Relaxed crystal structures

BiPO4 (P21/m), relaxed in r2SCAN:
{"group": "P2_1/m", "cell": {"a": 4.884, "b": 7.105, "c": 4.729, "beta": 96.71}, "sites": [["Bi", "2e", 0.1398, 0.25, 0.1627], ["P", "2e", 0.6259, 0.25, 0.6934], ["O", "2e", 0.324, 0.25, 0.764], ["O", "2e", 0.6049, 0.25, 0.3676], ["O", "4f", 0.7906, 0.0801, 0.826]]}

BiO(PO4) (C2/c), relaxed in r2SCAN:
{"group": "C2/c", "cell": {"a": 7.054, "b": 8.321, "c": 7.336, "beta": 116.88}, "sites": [["Bi", "4b", 0, 0.5, 0], ["P", "4e", 0, 0.168, 0.25], ["O", "4e", 0, 0.6063, 0.25], ["O", "8f", 0.1748, 0.0622, 0.4089], ["O", "8f", 0.1019, 0.2737, 0.1446]]}
